Relaxed crystal structures

Fe3P (I-4), relaxed in r2SCAN:
{"group": "I-4", "cell": {"a": 9.115, "c": 4.38}, "sites": [["Fe", "8g", 0.0118, 0.1422, 0.2465], ["Fe", "8g", 0.0856, 0.5989, 0.0125], ["Fe", "8g", 0.1863, 0.7118, 0.4902], ["P", "8g", 0.0246, 0.2087, 0.7445]]}
